Computed properties of KBO2 (I-42d)

KBO2 was modelled from AgBO2 (I-42d; itself a constructed crystal) by replacing Ag by K.

Structure relaxed by r2SCAN in our DFT code. Also run on that structure: the hybrid HSE06 (our DFT code). Relaxed separately: PBEsol (our DFT code).

Computing times, on virtual CPUs of a shared AMD EPYC server
Method | k-points | One run
r2SCAN (our DFT code) | 12×12×12 | 68 s on 1 CPU
r2SCAN (VASP) | 12×12×12 | not given
PBEsol (our DFT code) | 12×12×12 | 43 s on 1 CPU
rSCAN (VASP) | 12×12×12 | not given
SCAN+rVV10 (VASP) | 12×12×12 | not given
HSE06 (our DFT code) | 6×6×6 | 41 s on 2 CPUs
DSH (our DFT code) | 6×6×6 | 63 s on 2 CPUs
RPA@r2SCAN (VASP) | n/a | not given
HSE06+BSE (VASP) | 6×6×6 | not given
One run is the wall time to compute the 8-atom cell from scratch, at fixed geometry with those k-points, plus any analysis of its bands, orbitals and charges, which differs between methods. One run of DSH (our DFT code) leaves out the run for its permittivity. The time of a method with +BSE in its name includes its semilocal bands and screening, but not the run whose gap it borrows. The RPA's time for a cell covers about twenty starts of its program, on the primitive cell and several k-meshes, which count as one run.

The crystal is tetragonal (I-42d). Its primitive cell in JSON:
{"lattice_angstrom": [[-2.4262, 2.4262, 3.3979], [2.4262, -2.4262, 3.3979], [2.4262, 2.4262, -3.3979]], "species": ["B", "B", "O", "O", "O", "O", "K", "K"], "fractional": [[0.25, 0.75, 0.5], [0.5, 0.5, 0.0], [0.4164, 0.625, 0.2914], [0.375, 0.6664, 0.7914], [0.3336, 0.125, 0.7086], [0.875, 0.5836, 0.2086], [0.75, 0.25, 0.5], [0.0, 0.0, 0.0]]}

At 0 K, PBEsol finds no imaginary vibration at the zone centre, though the machine-learned potential MACE-MPA-0 finds it unstable against strain. The RPA's numerical error is about 5 meV per atom in a crystal with a clear gap and 15 in one without, or at times three times that, so it doesn't resolve smaller differences. In RPA@r2SCAN (VASP), at the r2SCAN geometry, this crystal's formation energy from the elements is −2.286 eV/atom.

Property | r2SCAN | HSE06 | PBEsol
Band gap (eV) | 7.32 | 8.28 | 6.43
Formation energy (eV/atom) | −2.245 | n/a | −2.148
Volume per atom (Å³) | 10.00 | n/a | 9.95
Bulk modulus (GPa) | n/a | n/a | 154
Harmonic-mean electron mass (m_e) | 0.488 | n/a | 0.487
Harmonic-mean hole mass (m_e) | 1.49 | n/a | 1.51

In r2SCAN the gap is direct; the valence edge is mainly O p; the conduction edge is mainly K s and O s. The hybrid DSH in our DFT code disagrees on the band gap, giving 10.41 eV. Excitons were added by the Bethe-Salpeter equation (HSE06+BSE, in VASP), on r2SCAN bands moved rigidly to the gap of HSE06. The equation's k-mesh and limited bands can put its refractive index 5% off, or 10% near the absorption edge. HSE06's gap is often 1 to 3 eV too narrow in a wide-gap crystal, and about 1 eV in a thin film, which puts the excitons too low by as much, and an index up to 15% too high. In HSE06+BSE, the mean refractive index at 589 nm is 1.76. The cohesive energies that follow leave out zero-point motion and spin-orbit coupling. Auxiliary-field quantum Monte Carlo (AFQMC, in our DFT code with VASP) gives a cohesive energy of 5.39 ± 0.07 eV/atom at the r2SCAN geometry, while PBEsol gives 5.73, r2SCAN gives 5.39, Hartree-Fock gives 3.64 and the RPA on Hartree-Fock's orbitals gives 5.07.